Relaxed structures: amorphous Hf87Al13 oxynitride with 26% N

A learned potential made each cell by melting and quenching, and DFT then relaxed it at 0 K.

A cell of the glass, with its volume free (Al5Hf33N17O48), relaxed in r2SCAN+rVV10:
103
Lattice="10.7551 0 0 0 10.7551 0 0 0 10.7551" pbc="T T T"
O 9.161 2.361 0.045
Al 3.204 9.415 0.198
N 4.892 10.051 0.163
O 5.546 6.765 0.266
O 6.838 1.457 0.402
N 10.693 8.25 0.414
N 3.017 7.579 0.541
O 9.82 10.683 0.511
Hf 7.388 5.818 0.715
O 7.517 9.736 0.683
Hf 0.253 1.599 0.837
O 6.368 3.989 0.759
Hf 3.185 2.935 1.045
N 1.732 10.219 1.067
Hf 5.985 0.133 1.745
Hf 7.9 2.86 1.723
O 0.302 6.025 1.702
Hf 4.139 5.971 1.824
N 8.207 7.355 1.835
Hf 9.28 9.048 1.754
Hf 1.495 7.856 1.969
O 4.244 1.316 2.108
N 1.71 2.098 2.255
O 8.32 4.729 2.391
O 4.13 3.983 2.569
N 9.651 1.963 2.663
O 5.738 6.417 2.803
Hf 2.561 0.167 2.862
N 6.73 1.825 3.122
O 2.697 6.537 3.141
Al 6.876 7.692 3.138
Hf 9.665 6.022 3.241
O 10.59 8.074 3.308
O 2.657 8.957 3.341
N 6.153 9.438 3.287
O 9.17 10.081 3.555
Hf 0.528 2.448 3.822
Hf 4.85 2.58 3.827
O 10.624 4.376 4.129
Hf 8.381 1.064 4.257
O 7.974 6.948 4.306
N 1.214 0.43 4.379
O 4.031 0.768 4.575
Al 2.92 7.632 4.655
O 2.915 3.052 4.845
Hf 10.748 9.53 4.981
Hf 5.451 10.057 5.118
O 8.715 2.773 5.357
O 4.01 6.137 5.441
O 5.414 3.417 5.633
N 1.381 8.122 5.733
N 4.045 8.705 5.748
N 6.904 0.716 5.844
O 9.921 6.142 5.787
Al 8.442 7.151 5.925
O 9.555 0.302 5.978
Hf 2.534 1.337 6.025
O 0.572 2.374 5.984
Hf 10.114 4.121 6.172
Hf 3.522 4.397 6.271
O 9.227 8.657 6.292
O 6.537 8.883 6.411
Hf 7.046 2.601 6.708
O 1.524 4.925 6.675
Hf 5.11 7.285 6.817
O 7.125 6.593 6.978
O 1.276 10.753 7.016
Hf 8.003 10.139 7.11
O 3.939 0.205 7.218
Hf 0.757 6.77 7.244
O 8.293 4.287 7.253
Hf 2.609 9.175 7.294
O 2.877 2.768 7.541
Hf 10.469 1.267 7.642
O 2.972 7.167 7.66
O 4.488 5.058 8.102
N 8.393 1.687 8.234
N 10.614 3.364 8.199
O 5.75 2.282 8.33
Al 7.952 6.136 8.432
O 9.738 6.286 8.387
O 0.871 8.418 8.421
O 4.984 7.981 8.719
O 9.478 10.14 8.676
Hf 1.691 3.804 8.879
O 6.682 10.28 8.88
Hf 4.749 0.541 9.059
Hf 8.869 3.572 9.139
O 7.054 4.851 9.295
N 1.476 5.789 9.303
O 2.777 9.925 9.299
O 0.569 1.05 9.502
Hf 3.444 6.492 9.571
Hf 5.306 3.825 9.658
O 7.79 7.292 9.782
Hf 0.538 9.751 9.852
Hf 8.264 0.522 10.046
O 4.083 2.092 10.19
Hf 6.242 8.528 10.207
Hf 10.605 6.363 10.406
O 1.385 3.14 10.742
N 3.718 4.724 10.734
O 9.15 4.993 10.667

A cell of the glass, with its volume free (Al5Hf33N17O48), relaxed in r2SCAN+rVV10:
103
Lattice="10.7202 0 0 0 10.7202 0 0 0 10.7202" pbc="T T T"
O 7.872 2.546 0.135
O 2.334 7.274 0.099
Hf 4.16 0.157 0.246
O 2.407 9.801 0.188
N 9.475 0.187 0.341
N 10.439 4.773 0.312
Hf 0.82 0.69 0.521
O 7.5 5.089 0.509
N 7.526 9.178 0.612
O 5.227 3.867 0.66
O 5.012 6.711 0.764
N 2.951 1.681 0.96
Hf 7.488 0.565 1.097
N 2.689 4.354 1.163
Hf 9.55 3.105 1.349
O 8.732 7.014 1.281
Hf 9.62 8.903 1.272
Hf 1.142 5.703 1.441
Hf 5.731 8.591 1.534
N 5.582 0.051 1.74
Hf 2.202 8.593 1.92
Hf 4.415 5.164 2.02
N 0.385 2.063 2.063
N 0.712 10.058 2.114
Hf 7.532 5.837 2.426
N 0.532 7.419 2.393
Hf 2.211 2.757 2.668
O 8.649 1.34 2.774
N 3.963 9.146 2.819
O 8.799 4.26 2.857
O 3.133 6.543 2.928
O 0.925 4.598 3.199
N 6.215 7.442 3.197
O 5.976 4.735 3.321
O 9.116 9.147 3.302
O 6.106 2.062 3.378
Hf 10.626 0.574 3.64
O 3.531 4.117 3.737
Hf 4.899 0.138 3.803
O 8.7 6.601 3.96
O 3.624 1.699 4.246
Hf 10.671 7.981 4.27
Hf 4.36 7.656 4.389
O 6.792 10.242 4.36
O 1.174 1.946 4.461
Hf 7.558 8.386 4.539
Hf 7.676 1.47 4.596
Hf 5.203 3.313 4.671
Hf 9.434 4.865 4.746
Hf 2.055 5.545 4.708
O 2.124 7.723 4.836
N 0.629 9.818 5.05
O 9.32 0.652 5.358
O 8.423 3.175 5.436
N 0.188 6.143 5.474
N 4.198 9.458 5.486
Al 2.467 2.12 5.694
O 5.997 1.628 5.769
O 3.742 6.037 5.804
O 6.058 7.639 5.947
N 9.032 8.423 5.985
O 2.088 3.957 6.065
Hf 2.279 9.247 6.212
O 5.772 4.486 6.38
N 8.445 5.459 6.495
O 2.164 0.637 6.713
O 3.974 2.573 6.744
Hf 9.965 10.012 6.657
Hf 9.84 6.842 7.133
Al 5.044 8.848 7.086
Al 8.303 3.696 7.257
Hf 3.788 4.554 7.275
Hf 6.665 6.13 7.45
O 0.528 8.519 7.501
O 6.013 10.219 7.644
Hf 5.61 1.512 7.784
O 7.514 2.194 7.885
O 9.846 3.066 7.985
N 3.182 8.449 8.105
O 8.801 10.349 8.34
Al 2.312 0.907 8.418
O 5.876 7.875 8.431
O 4.947 5.694 8.565
O 8.256 7.354 8.642
O 10.53 5.784 8.681
O 7.579 4.674 8.81
O 3.974 0.772 9.029
O 1.999 2.476 9.036
O 2.588 4.797 8.991
O 5.249 3.116 9.087
O 0.989 10.662 9.092
Hf 0.545 3.946 9.161
Hf 7.166 9.33 9.225
Hf 8.886 1.458 9.27
Hf 1.402 8.638 9.363
Hf 4.184 7.25 9.605
O 6.766 0.584 9.835
Al 6.614 3.86 10.197
Hf 8.99 6.144 10.195
O 10.496 2.342 10.251
Hf 3.509 3.273 10.34
O 10.428 8.001 10.299
O 4.947 9.031 10.364

A cell of the glass, with its volume free (Al5Hf33N17O48), relaxed in r2SCAN+rVV10:
103
Lattice="10.8327 0 0 0 10.8327 0 0 0 10.8327" pbc="T T T"
O 3.937 0.898 0.212
Hf 10.536 6.14 0.188
N 1.193 0.286 0.481
O 3.937 3.434 0.47
Hf 2.221 9.292 0.495
N 5.835 5.944 0.597
O 6.641 10.062 0.73
O 9.234 10.202 0.766
O 4.212 9.16 0.888
Al 4.807 7.499 1.031
Hf 2.428 2.139 1.203
O 8.549 1.839 1.278
O 8.879 6.99 1.382
O 7.701 4.246 1.468
Hf 5.075 0.114 1.71
Hf 10.383 0.845 1.683
Al 7.319 6.032 1.747
O 0.411 2.745 1.771
Hf 4.333 4.826 1.82
Hf 8.075 8.996 1.912
O 0.345 5.611 2.145
O 3.561 6.668 2.146
O 6.398 7.815 2.24
Al 7.544 2.77 2.473
O 3.529 1.154 2.739
O 6.026 1.823 2.706
O 2.089 8.947 2.684
N 2.839 3.674 2.842
O 1.088 0.664 3.079
Hf 0.89 3.94 3.316
O 7.165 10.207 3.275
O 5.482 4.417 3.421
Hf 9.95 6.582 3.389
O 4.46 9.835 3.362
O 7.913 5.92 3.471
O 9.189 8.535 3.578
O 9.46 0.507 3.656
Hf 4.404 2.615 4.042
Hf 2.78 7.403 3.992
Hf 2.577 10.445 3.985
O 8.276 2.847 4.061
Hf 5.956 8.907 4.278
O 4.85 7.125 4.443
Al 0.075 0.973 4.482
N 0.629 7.55 4.595
N 10.462 5.109 4.663
Hf 6.464 5.895 4.86
Hf 7.647 0.835 4.963
N 0.448 2.629 5.005
O 3.337 1.02 5.306
O 2.502 5.895 5.322
Hf 10.138 9.049 5.299
O 0.782 10.459 5.386
O 5.835 2.101 5.503
O 3.06 8.906 5.502
O 3.441 3.452 5.647
Hf 9.423 3.616 5.647
O 7.097 7.739 5.63
N 6.153 10.334 5.707
O 5.465 4.77 6.143
O 7.903 4.995 6.152
Hf 0.657 6.182 6.209
N 8.733 10.294 6.224
Hf 1.98 2.29 6.508
N 8.262 2.188 6.652
Hf 4.794 0.681 6.801
Hf 3.619 5.07 6.949
O 10.005 7.664 6.872
Hf 6.594 3.462 7.196
Hf 7.03 9.187 7.245
O 1.825 4.148 7.433
O 10.185 4.794 7.423
O 4.485 6.845 7.604
Hf 3.34 8.51 7.564
Hf 9.334 0.806 7.781
N 0.357 1.872 7.836
O 5.033 9.653 7.825
N 1.774 7.011 7.919
N 3.177 1.309 8.021
Hf 8.599 6.135 8.003
O 5.813 1.797 8.113
O 6.98 7.363 8.342
N 4.608 4.263 8.627
O 10.595 10.239 8.669
O 7.764 10.415 8.736
Hf 0.275 8.307 8.823
N 7.352 4.649 8.873
Hf 0.513 3.681 8.976
N 2.305 9.468 9.119
Hf 1.496 0.573 9.161
Hf 5.592 5.993 9.269
O 8.962 1.867 9.536
Hf 4.393 2.37 9.535
N 9.628 7.023 9.453
Al 2.277 6.611 9.737
O 1.882 2.512 10.029
O 1.41 5.157 10.117
O 3.912 7.005 10.198
O 9.891 4.264 10.336
Hf 8.027 3.48 10.431
Hf 7.75 0.486 10.51
O 6.423 2.069 10.547
N 1.078 7.689 10.756

A cell of the glass, with its volume free (Al5Hf33N17O48), relaxed in r2SCAN+rVV10:
103
Lattice="10.769 0 0 0 10.769 0 0 0 10.769" pbc="T T T"
O 6.746 6.314 0.136
O 5.988 3.68 0.254
O 4.042 6.879 0.297
N 3.435 9.964 0.769
O 9.296 1.66 0.938
N 9.495 6.911 0.897
Hf 7.429 2.447 0.952
O 0.508 3.348 1.094
Hf 5.135 5.337 1.059
Hf 3.974 2.353 1.234
Hf 9.878 4.881 1.2
N 8.343 9.624 1.232
Hf 7.582 7.654 1.414
O 5.84 9.008 1.379
N 0.592 0.018 1.468
N 5.902 1.176 1.789
Al 0.092 1.771 1.764
Hf 3.815 8.265 1.815
Hf 10.299 8.886 1.964
N 1.574 8.248 2.227
O 8.581 3.862 2.388
O 4.42 3.959 2.445
O 2.83 1.465 2.499
O 6.062 6.621 2.519
Hf 6.871 10.344 2.707
O 3.404 6.382 3.024
Hf 2.069 10.425 3.025
O 0.123 5.334 3.083
N 8.446 7.977 3.332
O 3.973 9.586 3.376
O 10.659 2.222 3.482
O 8.359 0.4 3.722
Hf 1.478 6.795 3.764
O 0.032 9.936 3.864
O 6.178 4.746 4.244
Hf 9.702 3.999 4.253
Hf 4.194 4.936 4.275
Hf 7.105 6.672 4.408
O 6.235 9.807 4.623
O 1.953 0.69 4.849
O 2.943 3.435 4.905
O 2.346 8.467 4.892
Hf 10.621 0.911 4.963
Hf 9.438 8.73 4.975
N 8.377 5.269 5.119
N 5.778 2.037 5.248
O 5.247 7.052 5.32
N 0.008 7.246 5.302
Hf 4.321 8.907 5.253
Hf 7.32 0.707 5.459
O 2.557 5.896 5.499
Hf 3.771 1.664 5.576
N 8.695 2.453 5.634
Hf 6.847 3.72 5.889
N 0.065 4.261 6.07
O 9.259 10.511 6.083
N 8.079 7.792 6.186
O 4.957 4.579 6.374
O 4.196 10.569 6.449
Hf 2.033 4.254 6.599
Hf 9.482 6.178 6.691
Hf 1.543 7.874 6.744
O 0.34 1.378 6.927
N 3.634 8.106 7.242
O 0.527 9.428 7.193
Hf 4.715 6.34 7.31
O 6.936 10.713 7.316
N 3.221 2.502 7.411
Hf 9.789 3.049 7.43
O 8.335 4.493 7.601
Al 10.079 10.638 7.75
O 0.424 6.536 7.888
Hf 7.382 8.722 7.891
O 6.369 2.743 8.039
Al 4.079 9.68 8.021
O 2.949 5.403 8.076
O 6.359 7.026 8.134
O 8.993 1.387 8.331
Al 7.231 1.267 8.495
Hf 1.77 1.423 8.491
O 0.8 3.348 8.691
O 8.751 6.826 8.738
O 8.958 9.542 8.751
O 2.785 10.479 8.835
Hf 4.562 3.245 8.907
O 5.32 5.106 8.989
O 5.524 9.506 9.038
O 0.236 0.282 9.321
Hf 7.354 5.336 9.287
Hf 10.467 7.229 9.807
O 1.758 7.915 9.758
Hf 2.617 6.064 9.924
O 4.594 1.598 10.082
N 7.238 0.877 10.247
O 2.082 1.825 10.436
Al 1.477 3.533 10.429
Hf 9.179 0.015 10.526
O 8.612 4.199 10.454
O 0.75 5.463 10.479
Hf 1.662 9.92 10.534
N 3.288 4.16 10.657
O 10.53 9.026 10.679
Hf 5.396 10.601 10.767

A cell of the glass, with its volume free (Al4Hf32N16O46), relaxed in r2SCAN+rVV10:
98
Lattice="10.7217 0 0 0 10.7217 0 0 0 10.7217" pbc="T T T"
O 2.572 1.232 0.124
N 10.528 1.446 0.146
Hf 7.53 4.909 0.216
O 5.081 1.589 0.325
O 3.618 5.259 0.252
O 0.465 4.595 0.481
N 9.134 9.276 0.563
O 1.127 9.713 0.573
O 7.795 1.01 0.819
O 1.016 7.116 0.762
O 3.846 8.524 0.973
Hf 4.667 3.469 1.093
Hf 4.131 10.656 1.074
Al 7.382 10.005 1.264
Hf 9.175 2.473 1.389
O 7.091 8.045 1.521
Hf 1.218 0.946 1.588
Hf 1.913 5.241 1.621
Hf 5.1 7.038 1.567
Hf 10.531 8.491 1.838
O 8.459 4.403 1.911
O 5.95 5.022 1.88
O 2.834 3.511 2.127
O 5.823 10.439 2.106
O 3.353 6.468 2.547
N 3.032 0.667 2.707
O 0.168 2.428 2.698
N 5.436 2.621 2.937
N 0.439 10.086 3.125
O 8.171 2.177 3.166
N 9.294 7.578 3.297
O 5.608 7.752 3.346
Al 7.458 8.143 3.348
O 7.987 9.982 3.326
Hf 7.046 3.928 3.364
O 0.941 5.84 3.453
Hf 6.584 0.935 3.651
Hf 3.509 2.582 3.883
Hf 2.095 10.429 4.331
Hf 2.686 6.573 4.42
O 3.059 8.637 4.402
O 3.253 4.64 4.56
Hf 10.696 2.751 4.709
O 9.276 4.384 4.7
Hf 10.072 6.309 4.703
Hf 9.711 9.906 4.693
O 5.044 10.663 4.714
N 1.862 1.771 5.005
N 6.521 4.899 5.005
Hf 5.015 8.586 5.144
O 7.038 8.105 5.184
O 9.747 1.162 5.293
N 6.874 1.815 5.514
N 4.305 2.721 5.846
O 4.23 6.782 5.782
O 9.936 8.162 5.755
O 0.897 9.92 5.928
Hf 4.759 4.753 6.031
O 1.199 6.76 5.978
O 0.872 3.907 6.25
O 8.362 10.012 6.291
Hf 7.831 4.524 6.495
Hf 5.207 0.975 6.556
O 8.892 6.175 6.604
Hf 8.209 1.185 6.904
Hf 2.478 2.608 6.86
Hf 8.107 8.09 6.886
O 4.838 9.556 6.925
O 8.974 3.065 7.34
Hf 0.532 8.504 7.361
Hf 1.453 5.424 7.539
O 6.155 4.981 7.636
O 3.493 1.076 7.757
N 3.304 4.61 7.791
N 6.51 0.935 8.173
N 6.82 7.907 8.363
O 1.311 1.989 8.502
O 9.536 8.698 8.461
O 9.435 0.842 8.565
O 0.019 4.703 8.728
N 1.17 7.081 8.839
Hf 5.287 9.141 8.8
O 1.323 9.858 8.775
Al 2.462 0.671 9.136
Hf 10.185 2.738 9.089
O 4.039 7.49 9.138
Hf 4.76 5.426 9.17
O 3.615 10.034 9.746
Hf 6.753 1.897 9.948
Hf 10.254 10.343 9.906
N 5.839 3.851 10.121
Al 0.057 5.947 10.078
Hf 2.365 8.322 10.131
N 8.467 3.223 10.22
Hf 7.807 7.962 10.155
O 9.007 6.295 10.312
O 6.491 9.669 10.378
O 6.21 6.523 10.479

A cell of the glass, with its volume free (Al5Hf33N17O48), relaxed in r2SCAN+rVV10:
103
Lattice="10.7566 0 0 0 10.7566 0 0 0 10.7566" pbc="T T T"
O 0.135 5.625 0.337
Hf 8.986 6.507 0.298
Hf 10.58 1.488 0.481
O 8.521 4.525 0.548
N 6.737 9.969 0.628
O 2.476 5.684 0.696
O 0.509 10.414 1.007
O 10.213 8.06 1.083
O 7.544 7.648 1.188
Hf 4.726 10.299 1.23
Al 1.214 6.982 1.255
O 8.625 0.993 1.38
N 4.663 1.576 1.42
Hf 1.131 4.157 1.571
Hf 8.559 9.509 1.649
Hf 4.165 5.175 1.675
O 10.41 2.836 2.047
O 6.261 5.357 2.026
Al 7.863 4.587 2.242
O 1.919 8.2 2.302
O 3.036 10.358 2.485
N 2.883 3.844 2.655
O 0.849 5.846 2.786
O 8.822 6.009 2.803
N 5.262 9.032 2.877
Hf 0.933 9.869 2.921
Hf 3.301 1.678 3.005
Hf 6.341 7.176 2.998
N 4.073 6.538 3.202
O 9.713 10.472 3.194
O 1.312 1.123 3.352
Hf 8.935 1.79 3.418
O 7.719 8.767 3.477
N 7.778 3.439 3.647
Hf 3.433 8.428 3.707
O 10.482 8.319 3.905
O 4.713 0.807 4.22
Hf 10.228 6.351 4.262
Hf 2.564 5.342 4.373
O 7.769 0.432 4.564
Hf 6.046 10.077 4.61
O 10.283 2.303 4.815
O 6.432 6.274 4.795
O 2.886 2.366 4.968
O 2.074 7.242 5.037
Hf 9.057 9.385 4.992
O 1.869 9.875 4.993
O 0.682 4.886 5.192
Hf 1.243 1.179 5.436
Hf 7.076 4.325 5.404
O 4.655 8.583 5.403
O 8.936 5.417 5.65
Al 4.34 1.647 5.786
O 5.675 2.91 5.767
O 3.772 5.02 5.816
O 10.316 10.624 5.978
O 10.07 7.649 6.231
N 7.352 8.751 6.174
Hf 10.098 3.704 6.317
Hf 5.754 7.348 6.529
Hf 1.299 8.467 6.52
N 5.501 0.364 6.682
N 8.165 3.195 7.035
O 2.921 1.146 7.089
N 0.416 2.131 7.231
O 6.868 5.696 7.235
Al 3.631 4.656 7.481
Al 6.724 9.935 7.456
Hf 6.407 2.201 7.614
Hf 8.835 6.565 7.597
O 2.893 9.139 7.758
O 1.824 6.944 7.857
Hf 10.048 0.54 7.967
O 0.172 9.417 8.049
O 7.995 0.25 8.067
O 4.393 6.209 8.078
N 4.769 3.448 8.206
N 10.034 4.964 8.16
N 5.62 8.674 8.294
Hf 4.139 10.661 8.34
O 2.111 4.304 8.369
Hf 1.865 2.262 8.7
Hf 0.864 5.799 9.148
Hf 3.451 7.766 9.154
N 5.781 0.785 9.289
Hf 8.691 3.673 9.284
Hf 5.848 5.164 9.255
O 10.036 7.304 9.268
O 0.763 0.541 9.472
N 7.569 6.538 9.478
N 9.393 1.879 9.644
O 3.273 1.256 9.663
N 6.856 3.064 9.656
Hf 0.199 9.177 10.055
Hf 7.617 0.746 10.193
Hf 6.397 8.202 10.19
Hf 4.858 2.37 10.285
O 1.694 7.754 10.32
O 4.027 9.413 10.282
O 9.048 9.853 10.251
O 4.953 6.885 10.5
O 1.223 2.95 10.646
O 4.772 4.333 10.722
